Relaxed crystal structures

Ca6Si3O11(OH)2 (P-1), relaxed in r2SCAN:
{"group": "P-1", "cell": {"a": 6.815, "b": 6.924, "c": 12.852, "alpha": 90.95, "beta": 97.67, "gamma": 98.16}, "sites": [["Ca", "2i", 0.0635, 0.035, 0.3233], ["Ca", "2i", 0.0948, 0.4765, 0.7041], ["Ca", "2i", 0.1834, 0.8118, 0.1249], ["Ca", "2i", 0.3095, 0.7956, 0.5124], ["Ca", "2i", 0.3914, 0.4723, 0.2901], ["Ca", "2i", 0.4215, 0.8036, 0.899], ["H", "2i", 0.3033, 0.9693, 0.7278], ["H", "2i", 0.4341, 0.8857, 0.324], ["Si", "2i", 0.1129, 0.2888, 0.0979], ["Si", "2i", 0.2155, 0.3006, 0.509], ["Si", "2i", 0.3105, 0.2824, 0.8841], ["O", "2i", 0.0221, 0.2171, 0.5659], ["O", "2i", 0.1101, 0.8101, 0.9473], ["O", "2i", 0.1172, 0.1824, 0.8038], ["O", "2i", 0.1156, 0.4907, 0.1641], ["O", "2i", 0.1416, 0.3717, 0.3911], ["O", "2i", 0.2437, 0.1547, 0.1776], ["O", "2i", 0.2472, 0.333, 1.0001], ["O", "2i", 0.2644, 0.8366, 0.7004], ["O", "2i", 0.3107, 0.7958, 0.3153], ["O", "2i", 0.3356, 0.4853, 0.5829], ["O", "2i", 0.3458, 0.1285, 0.4867], ["O", "2i", 0.3864, 0.4874, 0.8315], ["O", "2i", 0.4862, 0.147, 0.9092]]}

Ca3SiO5 (R3m), relaxed in r2SCAN:
{"group": "R3m", "cell": {"a": 6.941, "c": 24.708}, "sites": [["Ca", "9b", 0.1604, 0.8396, 0], ["Ca", "9b", 0.1616, 0.8384, 0.7771], ["Ca", "9b", 0.1717, 0.8283, 0.2224], ["Si", "3a", 0, 0, 0.4323], ["Si", "3a", 0, 0, 0.6615], ["Si", "3a", 0, 0, 0.8781], ["O", "3a", 0, 0, 0.0572], ["O", "3a", 0, 0, 0.1701], ["O", "3a", 0, 0, 0.2838], ["O", "3a", 0, 0, 0.4979], ["O", "3a", 0, 0, 0.7266], ["O", "3a", 0, 0, 0.9424], ["O", "9b", 0.1243, 0.8757, 0.6347], ["O", "9b", 0.1246, 0.8754, 0.406], ["O", "9b", 0.2086, 0.7914, 0.5187]]}

Ca3SiO5 (I4/m), relaxed in r2SCAN:
{"group": "I4/m", "cell": {"a": 6.499, "c": 10.484}, "sites": [["Ca", "4e", 0, 0, 0.2288], ["Ca", "8h", 0.1861, 0.6822, 0], ["Si", "4d", 0, 0.5, 0.25], ["O", "2a", 0, 0, 0], ["O", "2b", 0, 0, 0.5], ["O", "16i", 0.1527, 0.6227, 0.3462]]}

Ca12H4Si3O16 (P-4), relaxed in r2SCAN:
{"group": "P-4", "cell": {"a": 6.65, "c": 10.316}, "sites": [["Ca", "4h", 0.8135, 0.2012, 0.2422], ["Ca", "4h", 0.7008, 0.3105, 0.7437], ["Ca", "2g", 0, 0.5, 0.9814], ["Ca", "2g", 0, 0.5, 0.4856], ["Si", "1b", 0, 0, 0.5], ["Si", "1c", 0.5, 0.5, 0], ["Si", "1d", 0.5, 0.5, 0.5], ["H", "4h", 0.1816, 0.0878, 0.1146], ["O", "4h", 0.1779, 0.9228, 0.5964], ["O", "4h", 0.3216, 0.4226, 0.9042], ["O", "4h", 0.3249, 0.5826, 0.403], ["O", "2g", 0, 0.5, 0.7049], ["O", "2g", 0, 0.5, 0.1998]]}

Ca12Si3O16(OH)4 (P-4), relaxed in r2SCAN:
{"group": "P-4", "cell": {"a": 6.809, "c": 10.213}, "sites": [["Ca", "4h", 0.8012, 0.2096, 0.2467], ["Ca", "4h", 0.7099, 0.305, 0.7432], ["Ca", "2g", 0, 0.5, 0.9788], ["Ca", "2g", 0, 0.5, 0.4775], ["Si", "1b", 0, 0, 0.5], ["Si", "1c", 0.5, 0.5, 0], ["Si", "1d", 0.5, 0.5, 0.5], ["H", "4h", 0.127, 0.8983, -0.044], ["O", "4h", 0.1937, 0.0684, 0.1044], ["O", "4h", 0.1799, 0.9356, 0.5965], ["O", "4h", 0.3222, 0.4299, 0.9034], ["O", "4h", 0.3224, 0.5685, 0.4031], ["O", "2g", 0, 0.5, 0.6983], ["O", "2g", 0, 0.5, 0.1999]]}

Ca12Si3O16(OH)4 (P-4), relaxed in PBEsol:
{"group": "P-4", "cell": {"a": 6.795, "c": 10.143}, "sites": [["Ca", "4h", 0.8012, 0.2115, 0.2457], ["Ca", "4h", 0.7126, 0.304, 0.7439], ["Ca", "2g", 0, 0.5, 0.9787], ["Ca", "2g", 0, 0.5, 0.4772], ["Si", "1b", 0, 0, 0.5], ["Si", "1c", 0.5, 0.5, 0], ["Si", "1d", 0.5, 0.5, 0.5], ["H", "4h", 0.1284, 0.8981, 0.9606], ["O", "4h", 0.1937, 0.0662, 0.1017], ["O", "4h", 0.1815, 0.9369, 0.5978], ["O", "4h", 0.3201, 0.4316, 0.9025], ["O", "4h", 0.3202, 0.5663, 0.4019], ["O", "2g", 0, 0.5, 0.6983], ["O", "2g", 0, 0.5, 0.1992]]}

Ca12Si3O16(OH)4 (P-42c), relaxed in PBEsol:
{"group": "P-42c", "cell": {"a": 9.592, "c": 10.146}, "sites": [["Ca", "4j", 0, 0.2015, 0.25], ["Ca", "4g", 0.2999, 0, 0.25], ["Ca", "4h", 0.5, 0.7068, 0.25], ["Ca", "4i", 0.794, 0.5, 0.25], ["Ca", "8n", 0.2547, 0.7461, 0.0209], ["Si", "2f", 0.5, 0.5, 0], ["Si", "4m", 0, 0.5, 0.0016], ["H", "8n", 0.118, 0.0117, 0.0363], ["O", "8n", 0.1324, 0.9348, 0.0992], ["O", "8n", 0.623, 0.4447, 0.0986], ["O", "8n", 0.1246, 0.4469, 0.9032], ["O", "8n", 0.9433, 0.376, 0.0988], ["O", "8n", 0.2513, 0.7503, 0.3003]]}

Ca12Si3O16(OH)4 (P4/n), relaxed in PBEsol:
{"group": "P4/n", "origin": 2, "cell": {"a": 6.808, "c": 20.24}, "sites": [["Ca", "8g", 0.5504, 0.4473, 0.1252], ["Ca", "8g", 0.9625, 0.4634, 0.3748], ["Ca", "2c", 0.25, 0.25, 0.0111], ["Ca", "2c", 0.25, 0.25, 0.2601], ["Ca", "2c", 0.25, 0.25, 0.5108], ["Ca", "2c", 0.25, 0.25, 0.7625], ["Si", "2b", 0.75, 0.25, 0.5], ["Si", "4f", 0.75, 0.25, 0.2502], ["H", "8g", 0.8474, 0.3833, 0.0187], ["O", "8g", 0.9421, 0.3257, 0.0499], ["O", "8g", 0.9328, 0.3063, 0.5491], ["O", "8g", 0.9319, 0.1898, 0.299], ["O", "8g", 0.6839, 0.0701, 0.201], ["O", "2c", 0.25, 0.25, 0.1493], ["O", "2c", 0.25, 0.25, 0.4004], ["O", "2c", 0.25, 0.25, 0.6516], ["O", "2c", 0.25, 0.25, 0.9004]]}

Ca12Si3O16(OH)4 (P-421c), relaxed in PBEsol:
{"group": "P-42_1c", "cell": {"a": 9.571, "c": 10.146}, "sites": [["Ca", "8e", 0.0023, 0.2022, 0.2427], ["Ca", "8e", 0.2986, 0.9978, 0.2507], ["Ca", "8e", 0.2576, 0.7429, 0.0202], ["Si", "2b", 0.5, 0.5, 0], ["Si", "4d", 0, 0.5, -0.0029], ["H", "8e", 0.1207, 0.0105, 0.0349], ["O", "8e", 0.1332, 0.9324, 0.0972], ["O", "8e", 0.6256, 0.4514, 0.0991], ["O", "8e", 0.1261, 0.4483, 0.8994], ["O", "8e", 0.9446, 0.3757, 0.095], ["O", "8e", 0.2544, 0.7451, 0.2999]]}

Ca12Si3O16(OH)4 (P42/n), relaxed in PBEsol:
{"group": "P4_2/n", "origin": 1, "cell": {"a": 6.796, "c": 20.285}, "sites": [["Ca", "8g", 0.8015, 0.2125, 0.1228], ["Ca", "8g", 0.713, 0.305, 0.8719], ["Ca", "4e", 0, 0.5, 0.9893], ["Ca", "4e", 0, 0.5, 0.2386], ["Si", "2b", 0, 0, 0.5], ["Si", "4f", 0, 0, 0.2499], ["H", "8g", 0.1281, 0.8977, 0.9802], ["O", "8g", 0.1938, 0.0659, 0.051], ["O", "8g", 0.3202, 0.4315, 0.9513], ["O", "8g", 0.1799, 0.9351, 0.2993], ["O", "8g", 0.9356, 0.8186, 0.2014], ["O", "4e", 0, 0.5, 0.3491], ["O", "4e", 0, 0.5, 0.0995]]}

Ca12Si3O16(OH)4 (P21212), relaxed in r2SCAN:
{"group": "P2_12_12", "cell": {"a": 6.813, "b": 6.832, "c": 20.38}, "sites": [["Ca", "4c", 0.8228, 0.208, -0.0065], ["Ca", "4c", 0.7882, 0.2111, 0.5], ["Ca", "4c", 0.2126, 0.2015, 0.751], ["Ca", "4c", 0.7101, 0.3017, 0.7472], ["Ca", "2b", 0, 0.5, 0.864], ["Ca", "2b", 0, 0.5, 0.112], ["Ca", "2b", 0, 0.5, 0.3643], ["Ca", "2b", 0, 0.5, 0.6138], ["Si", "2a", 0, 0, 0.1255], ["Si", "2a", 0, 0, 0.3757], ["Si", "2a", 0, 0, 0.6247], ["H", "4c", 0.1112, 0.1385, 0.8948], ["H", "4c", 0.1211, 0.9041, 0.8519], ["O", "4c", 0.1921, 0.0802, 0.9285], ["O", "4c", 0.0646, 0.8069, 0.8232], ["O", "4c", 0.1776, 0.9307, 0.1741], ["O", "4c", 0.0739, 0.1773, 0.0777], ["O", "4c", 0.1805, 0.0608, 0.4239], ["O", "4c", 0.063, 0.8208, 0.327], ["O", "4c", 0.1809, 0.9386, 0.673], ["O", "4c", 0.0595, 0.1804, 0.5762], ["O", "2b", 0, 0.5, 0.9743], ["O", "2b", 0, 0.5, 0.2237], ["O", "2b", 0, 0.5, 0.4747], ["O", "2b", 0, 0.5, 0.7242]]}
